Relaxed structures: Immm Sr2PdO3(001) on I4/mcm SrS2(112)

7 cells of Sr2PdO3(001) on 2 of SrS2(112), with [120] along [1-10]; the film is strained by +3.8% and −2.5% in the plane and +0.0% along its normal. The learned potential PET-MAD placed the film on the substrate, for up to three pairs of terminations. DFT then relaxed up to 6 Å on each side of the interface, with the rest of the substrate held and the rest of the film rigid, and the same atoms of each slab alone.

The interface (84 O, 28 Pd, 56 S and 84 Sr atoms), relaxed in r2SCAN+rVV10:
252
Lattice="0 8.6307 0 -11.5234 0 0 0 0 57.6" pbc="T T F"
S -6.879 6.473 6.873
S -1.118 6.473 6.873
S -7.822 1.102 7.596
S -2.06 1.102 7.596
S -7.817 3.219 7.596
S -2.055 3.219 7.596
Sr -10.738 4.351 7.69
Sr -4.976 4.351 7.69
Sr -10.742 8.599 7.691
Sr -4.98 8.599 7.691
S -8.483 6.478 8.238
S -2.721 6.478 8.238
S -10.265 2.158 9.769
S -4.503 2.158 9.769
Sr -8.138 0.006 10.453
Sr -2.377 0.006 10.453
Sr -8.141 4.313 10.452
Sr -2.379 4.313 10.452
S -11.011 5.419 10.476
S -5.25 5.419 10.476
S -11.007 7.526 10.476
S -5.245 7.526 10.476
S -6.073 2.159 11.182
S -0.312 2.159 11.182
S -7.715 6.473 12.63
S -1.953 6.473 12.63
Sr -11.383 0 13.327
Sr -5.621 0 13.327
S -8.502 1.106 13.327
S -2.74 1.106 13.327
S -8.502 3.209 13.327
S -2.74 3.209 13.327
Sr -11.383 4.315 13.327
Sr -5.621 4.315 13.327
S -9.29 6.473 14.023
S -3.528 6.473 14.023
S -10.947 2.158 15.489
S -5.185 2.158 15.489
Sr -8.854 0 16.186
Sr -3.092 0 16.186
Sr -8.854 4.315 16.186
Sr -3.092 4.315 16.186
S -5.973 5.422 16.186
S -0.211 5.422 16.186
S -5.973 7.524 16.186
S -0.211 7.524 16.186
S -6.76 2.158 16.883
S -0.998 2.158 16.883
S -8.417 6.473 18.349
S -2.656 6.473 18.349
Sr -6.324 0 19.045
Sr -0.562 0 19.045
S -9.205 1.106 19.045
S -3.443 1.106 19.045
S -9.205 3.209 19.045
S -3.443 3.209 19.045
Sr -6.324 4.315 19.045
Sr -0.562 4.315 19.045
S -9.992 6.473 19.742
S -4.231 6.473 19.742
S -5.864 2.129 21.218
S -0.137 2.162 21.219
Sr -9.553 4.296 21.845
S -6.669 7.462 21.844
S -6.698 5.351 21.928
S -0.897 5.461 21.903
S -0.905 7.576 21.887
Sr -9.58 8.607 21.897
Sr -3.758 8.629 21.911
Sr -3.786 4.343 21.954
S -7.453 2.07 22.604
S -1.697 2.261 22.639
S -9.094 6.407 24.052
S -3.289 6.471 24.064
S -9.977 3.254 24.586
Sr -6.983 8.398 24.609
S -9.874 1.153 24.743
Sr -1.279 0.298 24.834
S -4.264 1.08 24.754
S -4.101 3.194 24.838
Sr -7.125 4.028 24.852
Sr -1.13 4.469 24.852
S -10.856 6.673 25.136
S -5.045 6.415 25.226
O -1.458 0.84 27.307
O -7.888 3.593 27.333
O -0.254 4.446 27.416
Sr -8.936 6.053 27.544
O -6.657 7.271 27.463
Sr -10.602 2.149 27.565
O -3.119 5.78 27.62
Sr -4.153 8.283 27.577
O -9.67 8.433 27.621
O -4.902 2.184 27.684
Sr -7.324 1.095 27.812
Sr -2.54 3.237 27.78
Sr -5.49 4.724 27.759
Sr -0.79 6.949 27.751
O -10.582 6.444 29.42
O -2.503 7.759 29.431
O -5.693 0.338 29.55
Pd -1.506 0.868 29.465
O -8.996 1.648 29.533
Pd -8.124 3.509 29.464
Pd -11.497 4.581 29.477
O -7.178 5.262 29.536
Pd -6.608 7.183 29.539
O -0.778 2.744 29.613
Pd -3.127 5.85 29.618
Pd -9.774 8.365 29.58
Pd -4.9 2.184 29.661
O -3.996 4.011 29.662
Sr -10.608 2.183 31.408
Sr -8.979 5.888 31.4
Sr -0.717 7.1 31.432
Sr -4.04 8.341 31.418
O -1.585 0.891 31.513
Sr -7.341 0.975 31.455
Sr -2.376 3.391 31.461
O -8.167 3.455 31.523
O -11.393 4.652 31.544
Sr -5.664 4.665 31.456
O -6.527 7.126 31.585
O -4.887 2.167 31.699
O -3.164 5.91 31.663
O -9.841 8.333 31.651
O -7.326 0.95 33.885
O -10.618 2.183 33.885
O -2.387 3.416 33.885
O -5.679 4.649 33.885
O -8.972 5.882 33.885
O -0.741 7.114 33.885
O -4.033 8.348 33.885
Sr -1.564 0.95 34.052
Sr -4.856 2.183 34.052
Sr -8.149 3.416 34.052
Sr -11.441 4.649 34.052
Sr -3.21 5.882 34.052
Sr -6.503 7.115 34.052
Sr -9.795 8.348 34.052
O -11.442 0.332 35.931
Pd -7.327 0.949 35.932
O -3.211 1.565 35.931
Pd -10.619 2.182 35.932
O -6.503 2.798 35.931
Pd -2.388 3.415 35.932
O -9.796 4.031 35.931
Pd -5.68 4.648 35.932
O -1.565 5.264 35.931
Pd -8.973 5.881 35.932
O -4.857 6.497 35.931
Pd -0.742 7.114 35.932
O -8.15 7.73 35.931
Pd -4.034 8.347 35.932
Sr -1.565 0.95 37.812
Sr -4.857 2.182 37.812
Sr -8.149 3.415 37.812
Sr -11.442 4.648 37.812
Sr -3.211 5.881 37.812
Sr -6.503 7.114 37.812
Sr -9.796 8.347 37.812
O -7.325 0.949 37.979
O -10.618 2.182 37.979
O -2.387 3.415 37.979
O -5.679 4.648 37.979
O -8.972 5.881 37.979
O -0.741 7.114 37.979
O -4.033 8.347 37.979
O -1.564 0.95 40.274
O -4.856 2.183 40.274
O -8.149 3.416 40.274
O -11.441 4.649 40.274
O -3.21 5.882 40.274
O -6.503 7.114 40.274
O -9.795 8.348 40.274
Sr -7.326 0.95 40.441
Sr -10.618 2.183 40.441
Sr -2.387 3.416 40.441
Sr -5.68 4.649 40.441
Sr -8.972 5.882 40.441
Sr -0.741 7.115 40.441
Sr -4.033 8.348 40.441
O -5.68 0.332 42.32
Pd -1.565 0.949 42.322
O -8.973 1.565 42.32
Pd -4.857 2.182 42.322
O -0.742 2.798 42.32
Pd -8.15 3.415 42.322
O -4.034 4.031 42.32
Pd -11.442 4.648 42.322
O -7.326 5.264 42.32
Pd -3.211 5.881 42.322
O -10.619 6.497 42.32
Pd -6.503 7.114 42.322
O -2.388 7.73 42.32
Pd -9.796 8.347 42.322
Sr -7.326 0.95 44.201
Sr -10.619 2.182 44.201
Sr -2.388 3.415 44.201
Sr -5.68 4.648 44.201
Sr -8.973 5.881 44.201
Sr -0.742 7.114 44.201
Sr -4.034 8.347 44.201
O -1.564 0.949 44.368
O -4.856 2.182 44.368
O -8.149 3.415 44.368
O -11.441 4.648 44.368
O -3.21 5.881 44.368
O -6.502 7.114 44.368
O -9.795 8.347 44.368
O -7.322 0.951 46.646
O -10.615 2.184 46.646
O -2.384 3.417 46.646
O -5.676 4.65 46.646
O -8.968 5.883 46.646
O -0.737 7.116 46.646
O -4.03 8.348 46.646
Sr -1.57 0.949 46.825
Sr -4.862 2.182 46.825
Sr -8.155 3.415 46.825
Sr -11.447 4.648 46.825
Sr -3.216 5.881 46.825
Sr -6.508 7.114 46.825
Sr -9.801 8.347 46.825
Pd -7.323 0.949 48.693
Pd -10.615 2.182 48.693
Pd -2.384 3.415 48.693
Pd -5.676 4.648 48.693
Pd -8.969 5.881 48.693
Pd -0.738 7.114 48.693
Pd -4.03 8.347 48.693
O -11.445 0.337 48.754
O -3.214 1.57 48.754
O -6.507 2.803 48.754
O -9.799 4.036 48.754
O -1.568 5.269 48.754
O -4.861 6.502 48.754
O -8.153 7.735 48.754
Sr -1.569 0.948 50.577
Sr -4.861 2.181 50.577
Sr -8.154 3.414 50.577
Sr -11.446 4.647 50.577
Sr -3.215 5.88 50.577
Sr -6.507 7.113 50.577
Sr -9.8 8.346 50.577
O -7.318 0.951 50.725
O -10.611 2.184 50.725
O -2.38 3.417 50.725
O -5.672 4.65 50.725
O -8.965 5.883 50.725
O -0.734 7.116 50.725
O -4.026 8.349 50.725

The strained slab of Immm Sr2PdO3(001) alone (84 O, 28 Pd and 56 Sr atoms), relaxed in r2SCAN+rVV10:
168
Lattice="0 8.6307 0 -11.5234 0 0 0 0 38.4" pbc="T T F"
O -1.58 0.95 7.593
O -4.87 2.184 7.593
O -8.165 3.415 7.593
O -11.46 4.646 7.593
O -3.233 5.878 7.593
O -6.526 7.11 7.593
O -9.813 8.346 7.593
Sr -7.307 0.949 7.763
Sr -10.599 2.185 7.766
Sr -2.369 3.418 7.768
Sr -5.661 4.65 7.768
Sr -8.951 5.884 7.767
Sr -0.718 7.119 7.765
Sr -4.011 8.35 7.763
O -5.632 0.307 9.579
Pd -1.583 0.953 9.629
O -8.921 1.539 9.585
Pd -4.876 2.185 9.629
O -0.691 2.772 9.591
Pd -8.168 3.418 9.629
O -3.986 4.006 9.596
Pd -11.461 4.652 9.629
O -7.282 5.241 9.595
Pd -3.23 5.885 9.629
O -10.575 6.474 9.588
Pd -6.522 7.118 9.629
O -2.341 7.706 9.583
Pd -9.814 8.351 9.629
Sr -7.308 0.952 11.509
Sr -10.601 2.184 11.51
Sr -2.37 3.417 11.51
Sr -5.664 4.65 11.51
Sr -8.959 5.883 11.51
Sr -0.729 7.115 11.509
Sr -4.019 8.349 11.509
O -1.58 0.948 11.683
O -4.874 2.179 11.683
O -8.164 3.413 11.684
O -11.454 4.648 11.683
O -3.22 5.883 11.684
O -6.512 7.116 11.683
O -9.808 8.347 11.683
O -7.324 0.951 13.96
O -10.616 2.184 13.96
O -2.385 3.417 13.96
O -5.678 4.65 13.96
O -8.97 5.883 13.96
O -0.739 7.116 13.96
O -4.032 8.349 13.96
Sr -1.562 0.951 14.127
Sr -4.855 2.184 14.127
Sr -8.147 3.417 14.127
Sr -11.44 4.65 14.127
Sr -3.208 5.883 14.127
Sr -6.501 7.116 14.127
Sr -9.793 8.349 14.127
O -11.44 0.334 16.006
Pd -7.325 0.951 16.007
O -3.209 1.567 16.006
Pd -10.617 2.184 16.007
O -6.502 2.8 16.006
Pd -2.386 3.417 16.007
O -9.794 4.032 16.006
Pd -5.679 4.649 16.007
O -1.563 5.265 16.006
Pd -8.971 5.882 16.007
O -4.855 6.498 16.006
Pd -0.74 7.115 16.007
O -8.148 7.731 16.006
Pd -4.032 8.348 16.007
Sr -1.563 0.951 17.887
Sr -4.855 2.184 17.887
Sr -8.148 3.417 17.887
Sr -11.44 4.65 17.887
Sr -3.209 5.883 17.887
Sr -6.501 7.116 17.887
Sr -9.794 8.349 17.887
O -7.324 0.951 18.054
O -10.616 2.184 18.054
O -2.385 3.417 18.054
O -5.677 4.65 18.054
O -8.97 5.883 18.054
O -0.739 7.116 18.054
O -4.031 8.349 18.054
O -1.562 0.951 20.349
O -4.855 2.184 20.349
O -8.147 3.417 20.349
O -11.439 4.65 20.349
O -3.208 5.883 20.349
O -6.501 7.116 20.349
O -9.793 8.349 20.349
Sr -7.324 0.951 20.516
Sr -10.616 2.184 20.516
Sr -2.385 3.417 20.516
Sr -5.678 4.65 20.516
Sr -8.97 5.883 20.516
Sr -0.739 7.116 20.516
Sr -4.032 8.349 20.516
O -5.678 0.334 22.395
Pd -1.563 0.951 22.397
O -8.971 1.567 22.395
Pd -4.856 2.184 22.397
O -0.74 2.8 22.395
Pd -8.148 3.417 22.397
O -4.032 4.032 22.395
Pd -11.44 4.649 22.397
O -7.325 5.265 22.395
Pd -3.209 5.882 22.397
O -10.617 6.498 22.395
Pd -6.502 7.115 22.397
O -2.386 7.731 22.395
Pd -9.794 8.348 22.397
Sr -7.324 0.951 24.276
Sr -10.617 2.184 24.276
Sr -2.386 3.417 24.276
Sr -5.678 4.65 24.276
Sr -8.971 5.883 24.276
Sr -0.74 7.116 24.276
Sr -4.032 8.349 24.276
O -1.562 0.951 24.443
O -4.854 2.184 24.443
O -8.147 3.417 24.443
O -11.439 4.65 24.443
O -3.208 5.883 24.443
O -6.5 7.116 24.443
O -9.793 8.349 24.443
O -7.32 0.952 26.721
O -10.613 2.185 26.721
O -2.382 3.418 26.721
O -5.674 4.651 26.721
O -8.967 5.884 26.721
O -0.736 7.117 26.721
O -4.028 8.35 26.721
Sr -1.568 0.95 26.899
Sr -4.861 2.183 26.899
Sr -8.153 3.416 26.899
Sr -11.445 4.649 26.899
Sr -3.214 5.882 26.899
Sr -6.507 7.115 26.899
Sr -9.799 8.348 26.899
O -11.444 0.338 28.829
Pd -7.321 0.95 28.768
O -3.213 1.571 28.829
Pd -10.613 2.183 28.768
O -6.505 2.804 28.829
Pd -2.382 3.416 28.768
O -9.797 4.037 28.829
Pd -5.675 4.649 28.768
O -1.567 5.27 28.829
Pd -8.967 5.882 28.768
O -4.859 6.503 28.829
Pd -0.736 7.115 28.768
O -8.151 7.736 28.829
Pd -4.029 8.348 28.768
Sr -1.567 0.95 30.652
Sr -4.859 2.183 30.652
Sr -8.152 3.416 30.652
Sr -11.444 4.649 30.652
Sr -3.213 5.882 30.652
Sr -6.506 7.115 30.652
Sr -9.798 8.348 30.652
O -7.317 0.952 30.8
O -10.609 2.185 30.8
O -2.378 3.418 30.8
O -5.67 4.651 30.8
O -8.963 5.884 30.8
O -0.732 7.117 30.8
O -4.024 8.35 30.8
